Relaxed structures from a DFT study of Mn at the Σ5 (210)[001] symmetric tilt grain boundary in fcc Rh

They can include metastable forms and reference structures, such as a clean host or a free molecule. Learned potentials proposed many of the starting structures, and made any amorphous part.

A periodic cell (MnRh149, net moment 2.2 μB), relaxed in r2SCAN with the first 25 atoms held:
150
Lattice="9.5015 -4.2492 0 0 8.4984 0 0 0 26.248" pbc="T T T"
Rh 6.651 -1.635 1.146
Rh 0.95 2.614 1.146
Rh 4.751 2.614 1.146
Rh 8.551 2.614 1.146
Rh 2.85 6.863 1.146
Rh 8.551 -3.368 1.787
Rh 2.85 0.881 1.787
Rh 6.651 0.881 1.787
Rh 0.95 5.13 1.787
Rh 4.751 5.13 1.787
Rh 8.551 -3.421 24.378
Rh 2.85 0.828 24.378
Rh 6.651 0.828 24.378
Rh 0.95 5.077 24.378
Rh 4.751 5.077 24.378
Rh 6.651 -1.704 25.025
Rh 0.95 2.545 25.025
Rh 4.751 2.545 25.025
Rh 8.551 2.545 25.025
Rh 2.85 6.794 25.025
Rh 0.95 0.021 26.214
Rh 4.751 0.021 26.214
Rh 8.551 0.021 26.214
Rh 2.85 4.27 26.214
Rh 6.651 4.27 26.214
Rh 4.751 -0.816 2.692
Rh 8.55 -0.816 2.694
Rh 2.852 3.433 2.694
Rh 6.651 3.433 2.692
Rh 0.95 7.683 2.694
Rh 6.651 -2.538 3.576
Rh 0.95 1.714 3.582
Rh 4.75 1.711 3.576
Rh 8.55 1.712 3.579
Rh 2.852 5.961 3.579
Rh 2.848 0.029 4.38
Rh 6.65 0.026 4.384
Rh 0.95 4.28 4.37
Rh 4.751 4.276 4.384
Rh 8.553 4.278 4.38
Rh 4.749 -1.676 5.244
Rh 6.652 2.573 5.244
Rh 8.553 -1.677 5.252
Rh 2.848 2.573 5.251
Rh 0.949 6.821 5.25
Rh 0.95 0.884 6.137
Rh 4.757 0.874 6.118
Rh 8.55 0.874 6.13
Rh 2.852 5.124 6.13
Rh 6.645 5.123 6.118
Rh 2.85 -0.812 6.916
Rh 6.651 -0.815 6.915
Rh 0.95 3.44 6.929
Rh 4.75 3.434 6.915
Rh 8.552 3.437 6.915
Rh 8.553 -2.509 7.801
Rh 2.85 1.74 7.801
Rh 6.644 1.752 7.792
Rh 0.951 5.974 7.8
Rh 4.76 6.001 7.793
Rh 0.95 0.039 8.667
Rh 4.751 0.042 8.665
Rh 8.548 0.037 8.669
Rh 2.854 4.287 8.669
Rh 6.651 4.291 8.665
Rh 6.661 -1.642 9.46
Mn 0.95 2.613 9.455
Rh 4.741 2.607 9.46
Rh 8.55 2.607 9.46
Rh 2.852 6.856 9.46
Rh 6.649 0.882 10.348
Rh 4.752 5.131 10.348
Rh 8.554 -3.366 10.353
Rh 2.848 0.883 10.352
Rh 0.95 5.128 10.352
Rh 4.758 -0.823 11.259
Rh 8.55 -0.821 11.26
Rh 2.852 3.429 11.258
Rh 6.644 3.426 11.259
Rh 0.95 7.695 11.256
Rh 6.646 -2.535 11.902
Rh 0.95 1.719 11.886
Rh 4.756 1.714 11.902
Rh 8.548 1.711 11.896
Rh 2.854 5.96 11.896
Rh 2.857 -0.015 13.092
Rh 6.648 -0.007 13.102
Rh 0.951 4.237 13.078
Rh 4.756 4.242 13.102
Rh 8.546 4.234 13.092
Rh 6.65 -2.607 14.271
Rh 4.751 1.642 14.271
Rh 8.551 1.65 14.268
Rh 0.949 1.653 14.267
Rh 2.85 5.899 14.268
Rh 4.752 -0.875 14.909
Rh 8.551 -0.872 14.903
Rh 2.853 3.377 14.903
Rh 6.651 3.375 14.909
Rh 0.951 7.629 14.905
Rh 8.551 -3.424 15.814
Rh 2.85 0.825 15.814
Rh 6.652 0.825 15.817
Rh 0.95 5.076 15.813
Rh 4.749 5.074 15.817
Rh 6.652 -1.702 16.701
Rh 0.95 2.544 16.693
Rh 4.75 2.547 16.701
Rh 8.552 2.548 16.702
Rh 2.85 6.797 16.702
Rh 0.951 -0.02 17.499
Rh 4.751 -0.019 17.501
Rh 8.553 -0.02 17.499
Rh 2.849 4.23 17.498
Rh 6.652 4.23 17.501
Rh 8.552 -2.565 18.369
Rh 2.85 1.685 18.369
Rh 6.651 1.684 18.37
Rh 0.95 5.933 18.369
Rh 4.751 5.934 18.37
Rh 6.651 -0.87 19.25
Rh 0.95 3.379 19.248
Rh 4.751 3.379 19.249
Rh 2.85 -0.87 19.25
Rh 8.551 3.379 19.25
Rh 0.95 0.817 20.035
Rh 4.751 0.818 20.035
Rh 8.552 0.817 20.035
Rh 2.851 5.066 20.035
Rh 6.652 5.067 20.035
Rh 4.751 -1.734 20.92
Rh 8.552 -1.734 20.919
Rh 2.85 2.515 20.919
Rh 6.651 2.515 20.92
Rh 0.951 6.764 20.919
Rh 2.85 -0.032 21.788
Rh 6.651 -0.032 21.788
Rh 0.95 4.217 21.789
Rh 4.751 4.217 21.788
Rh 8.551 4.217 21.788
Rh 6.651 -2.598 22.584
Rh 0.951 1.651 22.584
Rh 4.751 1.651 22.584
Rh 8.552 1.651 22.584
Rh 2.851 5.9 22.584
Rh 4.751 -0.872 23.474
Rh 8.552 -0.872 23.474
Rh 2.851 3.377 23.474
Rh 6.651 3.377 23.474
Rh 0.95 7.626 23.474

A periodic cell (MnRh149, net moment 2.6 μB), relaxed in r2SCAN with the first 25 atoms held:
150
Lattice="9.5015 -4.2492 0 0 8.4984 0 0 0 26.248" pbc="T T T"
Rh 6.651 -1.635 1.146
Rh 0.95 2.614 1.146
Rh 4.751 2.614 1.146
Rh 8.551 2.614 1.146
Rh 2.85 6.863 1.146
Rh 8.551 -3.368 1.787
Rh 2.85 0.881 1.787
Rh 6.651 0.881 1.787
Rh 0.95 5.13 1.787
Rh 4.751 5.13 1.787
Rh 8.551 -3.421 24.378
Rh 2.85 0.828 24.378
Rh 6.651 0.828 24.378
Rh 0.95 5.077 24.378
Rh 4.751 5.077 24.378
Rh 6.651 -1.704 25.025
Rh 0.95 2.545 25.025
Rh 4.751 2.545 25.025
Rh 8.551 2.545 25.025
Rh 2.85 6.794 25.025
Rh 0.95 0.021 26.214
Rh 4.751 0.021 26.214
Rh 8.551 0.021 26.214
Rh 2.85 4.27 26.214
Rh 6.651 4.27 26.214
Rh 4.751 -0.818 2.692
Rh 8.551 -0.818 2.693
Rh 2.85 3.431 2.693
Rh 6.651 3.431 2.692
Rh 0.95 7.679 2.695
Rh 6.651 -2.54 3.576
Rh 0.95 1.708 3.577
Rh 4.75 1.709 3.576
Rh 8.551 1.709 3.577
Rh 2.85 5.958 3.577
Rh 2.85 0.025 4.377
Rh 6.65 0.025 4.376
Rh 0.949 4.273 4.375
Rh 4.751 4.274 4.376
Rh 8.551 4.274 4.377
Rh 4.75 -1.68 5.245
Rh 8.551 -1.68 5.247
Rh 2.849 2.57 5.247
Rh 6.65 2.569 5.245
Rh 0.949 6.817 5.248
Rh 0.95 0.875 6.126
Rh 4.75 0.874 6.122
Rh 8.55 0.874 6.124
Rh 2.852 5.124 6.124
Rh 6.651 5.124 6.122
Rh 2.851 -0.815 6.91
Rh 6.651 -0.815 6.909
Rh 0.95 3.436 6.913
Rh 4.75 3.435 6.909
Rh 8.55 3.435 6.911
Rh 8.554 -2.513 7.795
Rh 2.849 1.736 7.796
Rh 6.651 1.735 7.795
Rh 0.95 5.989 7.787
Rh 4.751 5.984 7.796
Rh 0.95 0.031 8.665
Rh 4.749 0.032 8.655
Rh 8.553 0.034 8.662
Rh 2.849 4.283 8.662
Rh 6.653 4.281 8.655
Rh 6.645 -1.655 9.451
Rh 0.95 2.606 9.469
Rh 4.756 2.594 9.451
Rh 8.551 2.597 9.458
Rh 2.849 6.847 9.458
Rh 6.649 0.866 10.345
Rh 4.751 5.115 10.345
Rh 8.55 -3.379 10.351
Rh 2.85 0.87 10.352
Rh 0.95 5.132 10.368
Rh 4.762 -0.823 11.246
Rh 8.549 -0.837 11.234
Rh 2.853 3.412 11.233
Rh 6.64 3.427 11.246
Rh 0.95 7.648 11.257
Rh 6.647 -2.549 11.898
Rh 0.949 1.69 11.899
Rh 4.754 1.7 11.898
Rh 8.531 1.707 11.902
Rh 2.871 5.955 11.902
Rh 2.86 -0.005 13.088
Rh 6.659 -0.014 13.088
Mn 0.951 4.232 13.082
Rh 4.745 4.235 13.088
Rh 8.543 4.245 13.088
Rh 6.647 -2.598 14.271
Rh 0.951 1.645 14.269
Rh 4.753 1.651 14.271
Rh 8.531 1.66 14.267
Rh 2.869 5.909 14.267
Rh 4.763 -0.863 14.919
Rh 8.55 -0.876 14.929
Rh 2.853 3.373 14.929
Rh 6.64 3.386 14.918
Rh 0.951 7.609 14.907
Rh 8.552 -3.422 15.813
Rh 2.85 0.828 15.814
Rh 6.65 0.822 15.82
Rh 0.95 5.091 15.8
Rh 4.751 5.071 15.82
Rh 6.646 -1.703 16.713
Rh 4.756 2.547 16.713
Rh 0.95 2.559 16.695
Rh 8.552 2.551 16.706
Rh 2.849 6.8 16.706
Rh 0.95 -0.017 17.5
Rh 4.75 -0.016 17.509
Rh 8.553 -0.014 17.503
Rh 2.85 4.235 17.503
Rh 6.653 4.233 17.509
Rh 8.553 -2.562 18.371
Rh 2.848 1.688 18.371
Rh 6.651 1.687 18.37
Rh 0.95 5.94 18.38
Rh 4.751 5.936 18.37
Rh 2.852 -0.866 19.254
Rh 6.652 -0.867 19.255
Rh 0.95 3.384 19.251
Rh 4.75 3.382 19.255
Rh 8.55 3.383 19.254
Rh 0.951 0.822 20.036
Rh 4.751 0.82 20.041
Rh 8.55 0.82 20.039
Rh 2.852 5.07 20.039
Rh 6.652 5.069 20.041
Rh 4.751 -1.733 20.922
Rh 8.552 -1.732 20.921
Rh 2.851 2.517 20.921
Rh 6.651 2.517 20.922
Rh 0.95 6.765 20.919
Rh 2.85 -0.031 21.79
Rh 6.651 -0.031 21.791
Rh 0.95 4.217 21.792
Rh 4.751 4.219 21.791
Rh 8.551 4.219 21.79
Rh 6.651 -2.597 22.586
Rh 0.951 1.652 22.585
Rh 4.751 1.652 22.586
Rh 8.552 1.652 22.586
Rh 2.851 5.902 22.586
Rh 4.751 -0.872 23.475
Rh 8.552 -0.872 23.475
Rh 2.851 3.378 23.475
Rh 6.652 3.377 23.475
Rh 0.951 7.626 23.473

A periodic cell (MnRh149, net moment 2.7 μB), relaxed in r2SCAN with the first 25 atoms held:
150
Lattice="9.5015 -4.2492 0 0 8.4984 0 0 0 26.248" pbc="T T T"
Rh 6.651 -1.635 1.146
Rh 0.95 2.614 1.146
Rh 4.751 2.614 1.146
Rh 8.551 2.614 1.146
Rh 2.85 6.863 1.146
Rh 8.551 -3.368 1.787
Rh 2.85 0.881 1.787
Rh 6.651 0.881 1.787
Rh 0.95 5.13 1.787
Rh 4.751 5.13 1.787
Rh 8.551 -3.421 24.378
Rh 2.85 0.828 24.378
Rh 6.651 0.828 24.378
Rh 0.95 5.077 24.378
Rh 4.751 5.077 24.378
Rh 6.651 -1.704 25.025
Rh 0.95 2.545 25.025
Rh 4.751 2.545 25.025
Rh 8.551 2.545 25.025
Rh 2.85 6.794 25.025
Rh 0.95 0.021 26.214
Rh 4.751 0.021 26.214
Rh 8.551 0.021 26.214
Rh 2.85 4.27 26.214
Rh 6.651 4.27 26.214
Rh 4.751 -0.815 2.693
Rh 8.551 -0.815 2.693
Rh 2.851 3.434 2.693
Rh 6.651 3.434 2.694
Rh 0.95 7.683 2.693
Rh 6.651 -2.536 3.579
Rh 0.95 1.714 3.579
Rh 4.75 1.713 3.579
Rh 8.551 1.714 3.579
Rh 2.85 5.963 3.579
Rh 2.85 0.031 4.378
Rh 6.65 0.031 4.378
Rh 0.95 4.28 4.378
Rh 4.75 4.28 4.378
Rh 8.551 4.28 4.379
Rh 4.75 -1.672 5.247
Rh 8.551 -1.671 5.247
Rh 2.849 2.577 5.247
Rh 6.65 2.577 5.248
Rh 0.949 6.826 5.248
Rh 0.95 0.884 6.127
Rh 4.751 0.884 6.128
Rh 8.551 0.884 6.128
Rh 2.851 5.134 6.128
Rh 6.651 5.133 6.127
Rh 2.85 -0.804 6.913
Rh 6.651 -0.803 6.913
Rh 0.95 3.446 6.913
Rh 4.75 3.445 6.912
Rh 8.551 3.445 6.913
Rh 8.552 -2.5 7.796
Rh 2.85 1.749 7.796
Rh 6.651 1.749 7.797
Rh 0.95 5.998 7.797
Rh 4.752 5.998 7.796
Rh 0.949 0.047 8.666
Rh 4.751 0.047 8.665
Rh 8.551 0.048 8.669
Rh 2.85 4.297 8.665
Rh 6.652 4.296 8.666
Rh 6.651 -1.635 9.46
Rh 0.95 2.615 9.46
Rh 4.752 2.615 9.46
Rh 8.551 2.614 9.463
Rh 2.849 6.864 9.46
Rh 8.551 -3.357 10.35
Rh 2.845 0.888 10.351
Rh 6.649 0.887 10.354
Rh 0.951 5.136 10.354
Rh 4.755 5.138 10.351
Rh 4.747 -0.815 11.252
Rh 8.551 -0.808 11.272
Rh 2.854 3.435 11.251
Rh 6.653 3.438 11.26
Rh 0.948 7.687 11.26
Rh 6.659 -2.52 11.903
Rh 0.943 1.729 11.903
Rh 4.741 1.725 11.9
Rh 8.551 1.722 11.905
Rh 2.86 5.974 11.901
Rh 2.862 -0.022 13.084
Rh 6.613 -0.004 13.084
Rh 0.99 4.246 13.085
Rh 4.741 4.226 13.085
Rh 8.552 4.273 13.09
Rh 6.614 -2.627 14.273
Rh 0.986 1.621 14.273
Rh 4.748 1.634 14.275
Rh 8.551 1.652 14.266
Rh 2.852 5.883 14.275
Mn 8.551 -0.898 14.795
Rh 4.756 -0.883 14.914
Rh 2.846 3.366 14.915
Rh 6.648 3.365 14.904
Rh 0.955 7.613 14.904
Rh 8.551 -3.436 15.806
Rh 2.858 0.813 15.828
Rh 6.665 0.803 15.806
Rh 0.935 5.053 15.806
Rh 4.743 5.062 15.829
Rh 6.659 -1.712 16.698
Rh 0.942 2.538 16.698
Rh 4.75 2.54 16.705
Rh 8.551 2.52 16.7
Rh 2.852 6.789 16.705
Rh 0.948 -0.032 17.496
Rh 4.754 -0.033 17.503
Rh 8.551 -0.033 17.499
Rh 2.847 4.215 17.504
Rh 6.654 4.218 17.496
Rh 8.551 -2.572 18.362
Rh 2.854 1.673 18.378
Rh 6.653 1.67 18.369
Rh 0.948 5.919 18.369
Rh 4.746 5.923 18.378
Rh 6.654 -0.878 19.247
Rh 0.948 3.372 19.247
Rh 2.848 -0.878 19.253
Rh 4.753 3.372 19.253
Rh 8.551 3.37 19.251
Rh 0.949 0.812 20.034
Rh 4.751 0.81 20.032
Rh 2.85 5.06 20.032
Rh 6.653 5.061 20.034
Rh 8.552 0.816 20.052
Rh 4.751 -1.739 20.922
Rh 8.552 -1.738 20.918
Rh 2.85 2.511 20.922
Rh 6.649 2.511 20.921
Rh 0.953 6.761 20.922
Rh 2.851 -0.035 21.79
Rh 6.649 -0.036 21.791
Rh 0.952 4.213 21.791
Rh 4.75 4.214 21.79
Rh 8.551 4.215 21.788
Rh 6.651 -2.6 22.584
Rh 0.951 1.649 22.584
Rh 4.751 1.648 22.585
Rh 8.552 1.647 22.581
Rh 2.851 5.898 22.585
Rh 4.751 -0.873 23.475
Rh 8.552 -0.875 23.476
Rh 2.852 3.375 23.475
Rh 6.652 3.376 23.475
Rh 0.95 7.625 23.475

A periodic cell (MnRh149, net moment 2.6 μB), relaxed in r2SCAN with the first 25 atoms held:
150
Lattice="9.5015 -4.2492 0 0 8.4984 0 0 0 26.248" pbc="T T T"
Rh 6.651 -1.635 1.146
Rh 0.95 2.614 1.146
Rh 4.751 2.614 1.146
Rh 8.551 2.614 1.146
Rh 2.85 6.863 1.146
Rh 8.551 -3.368 1.787
Rh 2.85 0.881 1.787
Rh 6.651 0.881 1.787
Rh 0.95 5.13 1.787
Rh 4.751 5.13 1.787
Rh 8.551 -3.421 24.378
Rh 2.85 0.828 24.378
Rh 6.651 0.828 24.378
Rh 0.95 5.077 24.378
Rh 4.751 5.077 24.378
Rh 6.651 -1.704 25.025
Rh 0.95 2.545 25.025
Rh 4.751 2.545 25.025
Rh 8.551 2.545 25.025
Rh 2.85 6.794 25.025
Rh 0.95 0.021 26.214
Rh 4.751 0.021 26.214
Rh 8.551 0.021 26.214
Rh 2.85 4.27 26.214
Rh 6.651 4.27 26.214
Rh 4.75 -0.82 2.692
Rh 8.552 -0.821 2.691
Rh 2.851 3.429 2.692
Rh 6.651 3.43 2.693
Rh 0.95 7.679 2.692
Rh 6.65 -2.543 3.579
Rh 0.95 1.706 3.579
Rh 4.751 1.706 3.577
Rh 8.551 1.705 3.58
Rh 2.85 5.955 3.577
Rh 2.85 0.021 4.377
Rh 6.648 0.021 4.376
Rh 0.952 4.27 4.376
Rh 4.75 4.27 4.377
Rh 8.551 4.271 4.379
Rh 4.75 -1.685 5.246
Rh 8.551 -1.684 5.249
Rh 2.85 2.564 5.245
Rh 6.648 2.565 5.246
Rh 0.952 6.814 5.245
Rh 0.949 0.867 6.129
Rh 4.751 0.866 6.131
Rh 8.551 0.871 6.11
Rh 2.851 5.115 6.131
Rh 6.652 5.116 6.129
Rh 2.848 -0.825 6.911
Rh 6.654 -0.824 6.917
Rh 0.947 3.425 6.917
Rh 4.753 3.425 6.911
Rh 8.551 3.424 6.913
Rh 8.552 -2.522 7.803
Rh 2.855 1.724 7.788
Rh 6.654 1.72 7.796
Rh 0.948 5.97 7.796
Rh 4.747 5.973 7.788
Rh 0.948 0.018 8.669
Rh 4.754 0.016 8.661
Rh 8.552 0.017 8.665
Rh 2.847 4.265 8.661
Rh 6.654 4.268 8.669
Rh 6.659 -1.662 9.466
Rh 0.942 2.587 9.466
Rh 4.751 2.588 9.458
Rh 8.551 2.568 9.463
Rh 2.851 6.837 9.459
Rh 2.858 0.859 10.335
Rh 4.743 5.108 10.335
Rh 8.551 -3.39 10.359
Rh 6.665 0.849 10.359
Rh 0.936 5.098 10.359
Rh 4.754 -0.842 11.25
Rh 2.847 3.407 11.249
Rh 6.647 3.406 11.259
Rh 0.954 7.655 11.259
Mn 8.551 -0.854 11.362
Rh 6.613 -2.578 11.895
Rh 0.987 1.671 11.895
Rh 4.749 1.683 11.894
Rh 8.552 1.705 11.904
Rh 2.852 5.932 11.894
Rh 2.859 -0.022 13.091
Rh 6.612 -0.007 13.089
Rh 0.992 4.242 13.089
Rh 4.744 4.227 13.091
Rh 8.553 4.272 13.083
Rh 6.657 -2.57 14.268
Rh 0.943 1.679 14.268
Rh 4.74 1.676 14.269
Rh 8.551 1.667 14.265
Rh 2.861 5.926 14.27
Rh 4.748 -0.856 14.914
Rh 8.552 -0.851 14.893
Rh 2.855 3.394 14.914
Rh 6.655 3.396 14.904
Rh 0.948 7.644 14.903
Rh 8.551 -3.403 15.815
Rh 2.845 0.844 15.816
Rh 6.649 0.842 15.812
Rh 0.952 5.091 15.812
Rh 4.756 5.093 15.816
Rh 6.651 -1.683 16.705
Rh 0.949 2.566 16.705
Rh 4.752 2.566 16.705
Rh 8.551 2.565 16.701
Rh 2.849 6.815 16.705
Rh 0.949 -0.003 17.499
Rh 4.751 -0.002 17.501
Rh 8.552 -0.002 17.497
Rh 2.851 4.247 17.501
Rh 6.653 4.246 17.499
Rh 8.551 -2.551 18.371
Rh 2.85 1.698 18.37
Rh 6.651 1.698 18.369
Rh 0.95 5.948 18.369
Rh 4.751 5.948 18.371
Rh 2.85 -0.857 19.253
Rh 6.651 -0.856 19.252
Rh 0.95 3.393 19.252
Rh 4.751 3.392 19.252
Rh 8.551 3.391 19.251
Rh 0.95 0.828 20.036
Rh 4.751 0.829 20.036
Rh 8.552 0.828 20.035
Rh 2.851 5.078 20.036
Rh 6.652 5.077 20.036
Rh 4.751 -1.726 20.92
Rh 8.552 -1.725 20.921
Rh 2.85 2.524 20.92
Rh 6.651 2.523 20.92
Rh 0.951 6.773 20.92
Rh 2.85 -0.026 21.789
Rh 6.651 -0.026 21.789
Rh 0.95 4.224 21.789
Rh 4.751 4.223 21.789
Rh 8.551 4.224 21.789
Rh 6.651 -2.593 22.584
Rh 0.951 1.656 22.584
Rh 4.751 1.656 22.584
Rh 8.552 1.656 22.584
Rh 2.851 5.905 22.584
Rh 4.751 -0.869 23.475
Rh 8.552 -0.869 23.475
Rh 2.851 3.38 23.475
Rh 6.651 3.38 23.474
Rh 0.95 7.629 23.474

A periodic cell (MnRh150, net moment 3 μB), relaxed in r2SCAN with the first 25 atoms held:
151
Lattice="9.5015 -4.2492 0 0 8.4984 0 0 0 26.248" pbc="T T T"
Rh 6.651 -1.635 1.146
Rh 0.95 2.614 1.146
Rh 4.751 2.614 1.146
Rh 8.551 2.614 1.146
Rh 2.85 6.863 1.146
Rh 8.551 -3.368 1.787
Rh 2.85 0.881 1.787
Rh 6.651 0.881 1.787
Rh 0.95 5.13 1.787
Rh 4.751 5.13 1.787
Rh 8.551 -3.421 24.378
Rh 2.85 0.828 24.378
Rh 6.651 0.828 24.378
Rh 0.95 5.077 24.378
Rh 4.751 5.077 24.378
Rh 6.651 -1.704 25.025
Rh 0.95 2.545 25.025
Rh 4.751 2.545 25.025
Rh 8.551 2.545 25.025
Rh 2.85 6.794 25.025
Rh 0.95 0.021 26.214
Rh 4.751 0.021 26.214
Rh 8.551 0.021 26.214
Rh 2.85 4.27 26.214
Rh 6.651 4.27 26.214
Rh 4.751 -0.814 2.682
Rh 8.55 -0.816 2.682
Rh 2.851 3.431 2.684
Rh 6.652 3.433 2.683
Rh 0.95 7.684 2.682
Rh 6.649 -2.539 3.565
Rh 0.948 1.709 3.569
Rh 4.752 1.709 3.569
Rh 8.552 1.71 3.564
Rh 2.85 5.961 3.558
Rh 2.849 0.028 4.366
Rh 6.652 0.027 4.366
Rh 0.948 4.276 4.358
Rh 4.751 4.276 4.358
Rh 8.549 4.277 4.366
Rh 4.75 -1.672 5.225
Rh 8.548 -1.678 5.23
Rh 2.849 2.57 5.23
Rh 6.653 2.571 5.23
Rh 0.949 6.826 5.225
Rh 0.951 0.878 6.11
Rh 4.75 0.878 6.11
Rh 8.556 0.879 6.098
Rh 2.851 5.139 6.072
Rh 6.647 5.128 6.098
Rh 2.85 -0.81 6.895
Rh 6.648 -0.809 6.894
Rh 0.951 3.439 6.882
Rh 4.749 3.439 6.881
Rh 8.554 3.441 6.894
Rh 8.547 -2.512 7.766
Rh 2.85 1.737 7.78
Rh 6.655 1.737 7.766
Rh 0.954 5.997 7.763
Rh 4.747 5.997 7.763
Rh 8.564 0.034 8.616
Rh 2.85 4.307 8.567
Rh 6.638 4.283 8.615
Rh 0.957 0.041 8.651
Rh 4.743 0.04 8.651
Rh 6.645 -1.652 9.434
Rh 0.944 2.602 9.419
Rh 4.756 2.602 9.418
Rh 8.557 2.597 9.434
Rh 2.85 6.857 9.447
Rh 8.514 -3.39 10.279
Rh 6.687 0.86 10.279
Rh 0.94 5.134 10.309
Rh 4.76 5.134 10.308
Rh 2.849 0.874 10.365
Rh 2.852 3.501 11.044
Rh 4.761 -0.834 11.234
Rh 8.529 -0.822 11.212
Rh 6.672 3.427 11.212
Rh 0.939 7.664 11.234
Rh 6.654 -2.546 11.894
Rh 0.804 1.687 11.873
Rh 4.894 1.688 11.872
Rh 8.548 1.703 11.894
Rh 2.85 5.948 11.892
Mn 2.849 2.339 13.049
Rh 2.852 -0.157 13.125
Rh 6.664 -0.028 13.093
Rh 0.915 4.233 13.08
Rh 4.787 4.233 13.08
Rh 8.54 4.22 13.094
Rh 6.652 -2.628 14.281
Rh 0.86 1.597 14.309
Rh 4.84 1.597 14.308
Rh 8.548 1.621 14.281
Rh 2.85 5.858 14.281
Rh 4.763 -0.911 14.945
Rh 8.541 -0.898 14.946
Rh 6.662 3.351 14.946
Rh 0.939 7.588 14.944
Rh 2.852 3.406 15.124
Rh 2.85 0.793 15.829
Rh 8.518 -3.461 15.875
Rh 6.684 0.788 15.875
Rh 0.943 5.058 15.856
Rh 4.758 5.059 15.857
Rh 6.649 -1.728 16.728
Rh 0.942 2.524 16.75
Rh 4.758 2.525 16.75
Rh 8.552 2.522 16.728
Rh 2.85 6.776 16.722
Rh 0.952 -0.038 17.523
Rh 4.749 -0.038 17.523
Rh 8.561 -0.04 17.546
Rh 6.641 4.209 17.546
Rh 2.85 4.231 17.6
Rh 8.548 -2.585 18.401
Rh 2.85 1.664 18.395
Rh 6.654 1.664 18.401
Rh 0.952 5.923 18.404
Rh 4.748 5.923 18.404
Rh 2.85 -0.884 19.271
Rh 6.65 -0.883 19.271
Rh 0.95 3.367 19.283
Rh 4.75 3.367 19.283
Rh 8.552 3.366 19.271
Rh 0.95 0.804 20.057
Rh 4.751 0.804 20.056
Rh 8.555 0.805 20.065
Rh 2.851 5.065 20.091
Rh 6.647 5.055 20.065
Rh 4.751 -1.74 20.942
Rh 8.55 -1.746 20.938
Rh 2.851 2.503 20.94
Rh 6.653 2.503 20.938
Rh 0.95 6.758 20.942
Rh 2.85 -0.039 21.802
Rh 6.652 -0.04 21.802
Rh 0.949 4.208 21.809
Rh 4.751 4.209 21.809
Rh 8.549 4.21 21.801
Rh 6.65 -2.604 22.598
Rh 0.948 1.643 22.596
Rh 4.753 1.643 22.596
Rh 8.553 1.645 22.599
Rh 2.851 5.896 22.604
Rh 4.751 -0.873 23.486
Rh 8.551 -0.875 23.485
Rh 2.851 3.373 23.484
Rh 6.652 3.374 23.485
Rh 0.95 7.625 23.485
